Relaxed surfaces of Y2Hf2N3 (R-3m)

Miller indices refer to the conventional cell with roughly a = 3.4 Å, c = 32.1 Å. A slab's termination, or an adsorbate's site, needn't be the most stable one. Unless it was free, the lattice is the bulk crystal's, which may come from another functional.

A (10-17) slab (6 Hf, 9 N and 6 Y atoms), relaxed in r2SCAN:
21
Lattice="3.3424 0 0 -1.6712 12.7673 0 0 0 20.7723" pbc="T T F"
N 1.671 0.017 7.83
Y 0 1.873 7.844
N 1.671 3.566 7.887
Hf 1.671 11.422 7.851
Y 0 5.258 7.989
N 1.671 7.143 8.126
Hf 0 8.548 8.347
Hf 1.671 0.058 10.158
N 0 1.642 10.204
Y 1.671 3.42 10.258
N 0 5.111 10.386
Y 1.671 6.801 10.514
N 0 8.579 10.568
Hf 1.671 10.163 10.615
Hf 0 1.673 12.425
N 1.671 3.078 12.646
Y 0 4.964 12.783
N 1.671 6.656 12.885
Y 0 8.349 12.928
N 1.671 10.205 12.943
Hf 0 11.566 12.921

A (10-17) slab with O added as an adsorbate (12 Hf, 18 N, 1 O and 12 Y atoms), relaxed in r2SCAN with the first 26 atoms held:
43
Lattice="6.6849 0 0 -1.6712 12.7673 0 0 0 20.7723" pbc="T T F"
N 1.671 0.017 6.58
N 5.014 0.017 6.58
Y 0 1.873 6.594
Y 3.342 1.873 6.594
N 1.671 3.566 6.637
N 5.014 3.566 6.637
Hf 1.671 11.422 6.601
Hf 5.014 11.422 6.601
Y 0 5.258 6.739
Y 3.342 5.258 6.739
N 1.671 7.143 6.876
N 5.014 7.143 6.876
Hf 0 8.548 7.097
Hf 3.342 8.548 7.097
Hf 1.671 0.058 8.908
Hf 5.014 0.058 8.908
N 0 1.642 8.954
N 3.342 1.642 8.954
Y 1.671 3.42 9.008
Y 5.014 3.42 9.008
N 0 5.111 9.136
N 3.342 5.111 9.136
Y 1.671 6.801 9.264
Y 5.014 6.801 9.264
N 0 8.579 9.318
N 3.342 8.579 9.318
Hf 1.67 10.163 9.395
Hf 5.011 10.164 9.366
Hf 3.344 1.695 11.139
Hf 0.002 1.595 11.214
N 1.674 3.093 11.393
N 5.005 3.091 11.393
Y 0 4.953 11.535
Y 3.343 4.965 11.535
N 1.672 6.641 11.625
N 5.012 6.647 11.627
N 5.014 10.119 11.62
Y 0.005 8.359 11.676
Y 3.336 8.363 11.679
N 1.671 10.174 11.704
Hf -0.053 11.607 11.721
Hf 3.393 11.609 11.722
O -0.001 0.008 12.485
